Relaxed structures: I41/amd HfSiO4(110) on C2/c PrNbO4(010)

2 cells of HfSiO4(110) on 2 of PrNbO4(010), with [1-1-1] along [101]; the film is strained by +3.6% and −0.8% in the plane and −1.5% along its normal. The learned potential PET-MAD placed the film on the substrate, for up to three pairs of terminations. DFT then relaxed up to 6 Å on each side of the interface, with the rest of the substrate held and the rest of the film rigid, and the same atoms of each slab alone.

The interface (16 Hf, 16 Nb, 128 O, 16 Pr and 16 Si atoms), relaxed in r2SCAN+rVV10:
192
Lattice="0.3667 5.4778 0 -10.38 0 0 0 0 53.76" pbc="T T F"
O -10.059 1.069 6.614
O -4.869 1.069 6.614
O -7.74 4.428 6.614
O -2.55 4.428 6.614
Pr -6.308 2.744 7.489
Pr -1.117 2.744 7.489
Nb -9.085 0.007 7.731
Nb -3.895 0.007 7.731
O -7.855 1.27 8.537
O -2.665 1.27 8.537
O -9.94 4.215 8.537
O -4.75 4.215 8.537
O -5.338 1.328 9.335
O -0.148 1.328 9.335
O -7.267 4.154 9.335
O -2.077 4.154 9.335
Nb -6.487 0.003 10.117
Nb -1.297 0.003 10.117
Pr -8.897 2.743 10.429
Pr -3.707 2.743 10.429
O -7.672 0.819 11.284
O -2.482 0.819 11.284
O -4.941 4.66 11.286
O 0.249 4.66 11.286
O -5.109 1.91 12.332
O 0.081 1.91 12.332
O -7.499 3.567 12.332
O -2.309 3.567 12.332
Pr -9.083 0 13.219
Pr -3.893 0 13.219
Nb -6.304 2.739 13.478
Nb -1.114 2.739 13.478
O -7.412 1.425 14.313
O -2.222 1.425 14.313
O -5.196 4.053 14.313
O -0.006 4.053 14.313
O -10.007 1.425 15.06
O -4.817 1.425 15.06
O -7.791 4.053 15.06
O -2.601 4.053 15.06
Nb -8.899 2.739 15.895
Nb -3.709 2.739 15.895
Pr -6.488 0 16.154
Pr -1.298 0 16.154
O -7.704 1.91 17.041
O -2.514 1.91 17.041
O -10.094 3.567 17.041
O -4.904 3.567 17.041
O -10.277 0.829 18.021
O -5.087 0.829 18.021
O -7.521 4.649 18.021
O -2.331 4.649 18.021
Pr -6.304 2.739 18.908
Pr -1.114 2.739 18.908
Nb -9.083 0 19.167
Nb -3.893 0 19.167
O -7.975 1.314 20.002
O -2.785 1.314 20.002
O -9.824 4.164 20.002
O -4.634 4.164 20.002
O -5.38 1.314 20.749
O -0.19 1.314 20.749
O -7.229 4.164 20.749
O -2.039 4.164 20.749
Nb -6.488 0 21.584
Nb -1.298 0 21.584
Pr -8.899 2.739 21.843
Pr -3.709 2.739 21.843
O -7.682 0.829 22.73
O -2.492 0.829 22.73
O -4.926 4.649 22.73
O 0.264 4.649 22.73
O -5.108 1.928 23.655
O -0.008 1.939 23.749
O -7.493 3.579 23.678
O -2.343 3.497 23.823
Pr -9.084 0.043 24.533
Pr -3.51 5.462 24.634
Nb -6.207 2.855 24.817
Nb -1.187 2.667 25.01
O -5.32 4.314 25.59
O -7.504 1.66 25.71
O 0.048 3.989 25.732
O -2.207 1.217 25.866
O -4.868 1.634 26.235
O -10.041 1.461 26.36
O -7.783 4.258 26.383
O -2.606 3.62 26.552
Nb -8.808 2.801 27.017
Pr -6.473 0.275 27.481
Nb -3.493 2.167 27.518
Pr -0.607 5.386 27.611
O -3.097 0.351 28.222
O -7.781 2.086 28.41
O -9.746 3.684 28.432
O -4.88 1.871 28.834
O -2.165 2.576 29.022
O -4.824 4.502 29.171
O -10.197 1.289 29.31
O -7.438 4.712 29.306
Hf -3.958 0.47 30.128
Si -1.105 1.892 30.052
Hf -8.727 3.091 30.127
Si -6.112 4.46 30.184
O -1.851 0.627 30.807
O -0.499 3.058 30.994
O -6.611 3.157 30.982
O -5.971 0.221 31.114
O -3.085 4.388 31.516
O -9.16 4.626 31.534
O -8.425 1.646 31.567
O -4.193 1.904 31.605
Si -9.012 0.401 32.413
Si -3.633 3.171 32.438
Hf -0.958 4.558 32.356
Hf -6.324 1.763 32.465
O -0.047 0.691 33.195
O -7.664 0.155 33.305
O -2.237 2.932 33.259
O -5.008 3.437 33.285
O -2.45 0.184 33.82
O 0.167 3.433 33.838
O -5.215 0.684 33.874
O -7.443 2.901 33.855
Si -3.823 0.426 34.676
Hf -1.137 1.796 34.7
Si -8.829 3.165 34.676
Hf -6.144 4.535 34.7
O -3.281 1.679 35.55
O -9.376 1.915 35.553
O -8.287 4.418 35.55
O -4.002 4.654 35.553
O -0.776 0.31 36.132
O -6.873 0.547 36.128
O -5.783 3.049 36.132
O -1.499 3.286 36.128
Hf -9.012 0.428 36.982
Si -6.326 1.796 37.007
Hf -3.638 3.167 36.982
Si -0.953 4.535 37.007
O -4.947 1.572 37.854
O -7.704 2.018 37.856
O -9.954 4.311 37.854
O -2.331 4.757 37.856
O -10.136 1.572 38.394
O -2.514 2.018 38.391
O -4.763 4.311 38.394
O -7.521 4.756 38.391
Si -1.136 1.795 39.241
Si -6.143 4.534 39.241
Hf -3.824 0.427 39.265
Hf -8.831 3.166 39.265
O -5.967 0.31 40.116
O -1.682 0.546 40.119
O -0.594 3.049 40.116
O -6.689 3.284 40.119
O -8.47 1.68 40.697
O -4.186 1.916 40.693
O -3.096 4.419 40.697
O -9.193 4.655 40.693
Hf -6.325 1.798 41.547
Hf -0.952 4.537 41.547
Si -9.013 0.426 41.572
Si -3.64 3.165 41.572
O -7.632 0.178 42.41
O -0.012 0.674 42.412
O -2.259 2.917 42.41
O -5.019 3.413 42.412
O -2.447 0.178 42.97
O -5.197 0.676 42.969
O -7.454 2.917 42.97
O 0.176 3.414 42.969
Si -3.823 0.426 43.799
Si -8.829 3.165 43.799
Hf -1.137 1.797 43.854
Hf -6.144 4.536 43.854
O -3.291 1.7 44.667
O -9.364 1.898 44.672
O -8.298 4.439 44.667
O -3.991 4.637 44.672
O -0.931 0.37 45.33
O -6.722 0.49 45.325
O -5.938 3.109 45.33
O -1.348 3.229 45.325
Hf -9.008 0.428 46.025
Hf -3.635 3.167 46.025
Si -6.325 1.798 46.287
Si -0.951 4.537 46.287
O -7.77 1.698 47.072
O -4.876 1.891 47.065
O -2.397 4.437 47.072
O -9.883 4.63 47.065

The strained slab of I41/amd HfSiO4(110) alone (16 Hf, 64 O and 16 Si atoms), relaxed in r2SCAN+rVV10:
96
Lattice="0.3667 5.4778 0 -10.38 0 0 0 0 32" pbc="T T F"
O -2.586 1.752 7.068
O -10.062 1.907 7.071
O -7.592 4.491 7.069
O -4.689 4.646 7.071
Si -1.135 1.832 7.842
Si -6.141 4.571 7.842
Hf -3.822 0.462 8.095
Hf -8.828 3.201 8.095
O -6.11 0.405 8.795
O -1.533 0.523 8.799
O -0.737 3.143 8.795
O -6.54 3.262 8.799
O -8.476 1.734 9.459
O -4.174 1.931 9.457
O -3.103 4.473 9.459
O -9.181 4.67 9.457
Si -9.011 0.462 10.326
Hf -6.324 1.832 10.275
Si -3.638 3.201 10.326
Hf -0.951 4.571 10.275
O -7.636 0.207 11.153
O -0.006 0.716 11.155
O -2.262 2.946 11.153
O -5.013 3.455 11.155
O -2.441 0.211 11.712
O -5.201 0.71 11.709
O -7.447 2.95 11.712
O 0.173 3.449 11.709
Si -3.821 0.461 12.552
Hf -1.135 1.832 12.576
Si -8.828 3.2 12.552
Hf -6.142 4.571 12.576
O -3.279 1.715 13.427
O -9.374 1.951 13.43
O -8.285 4.454 13.427
O -4 4.69 13.43
O -0.774 0.346 14.008
O -6.871 0.582 14.004
O -5.781 3.085 14.008
O -1.497 3.321 14.004
Hf -9.01 0.464 14.858
Si -6.324 1.831 14.883
Hf -3.636 3.203 14.858
Si -0.951 4.57 14.883
O -4.945 1.607 15.73
O -7.702 2.054 15.732
O -9.951 4.346 15.73
O -2.329 4.793 15.732
O -10.134 1.608 16.27
O -2.512 2.053 16.267
O -4.761 4.347 16.27
O -7.519 4.792 16.267
Hf -3.822 0.463 17.141
Si -1.134 1.831 17.117
Hf -8.829 3.201 17.141
Si -6.141 4.57 17.117
O -5.965 0.345 17.992
O -1.68 0.581 17.995
O -0.592 3.084 17.992
O -6.687 3.32 17.995
O -8.468 1.716 18.573
O -4.184 1.952 18.569
O -3.094 4.454 18.573
O -9.191 4.691 18.569
Si -9.011 0.462 19.448
Hf -6.323 1.834 19.423
Si -3.638 3.201 19.448
Hf -0.95 4.572 19.423
O -7.63 0.214 20.286
O -0.01 0.71 20.288
O -2.257 2.953 20.286
O -5.016 3.449 20.288
O -2.445 0.214 20.846
O -5.195 0.711 20.845
O -7.452 2.953 20.846
O 0.178 3.45 20.845
Si -3.82 0.462 21.675
Hf -1.135 1.833 21.73
Si -8.827 3.201 21.675
Hf -6.142 4.572 21.73
O -3.289 1.735 22.543
O -9.362 1.934 22.548
O -8.296 4.474 22.543
O -3.989 4.673 22.548
O -0.929 0.405 23.206
O -6.72 0.526 23.201
O -5.936 3.144 23.206
O -1.346 3.264 23.201
Hf -9.006 0.464 23.901
Hf -3.633 3.203 23.901
Si -6.323 1.833 24.163
Si -0.949 4.572 24.163
O -7.768 1.734 24.948
O -4.874 1.927 24.941
O -2.395 4.473 24.948
O -9.881 4.666 24.941
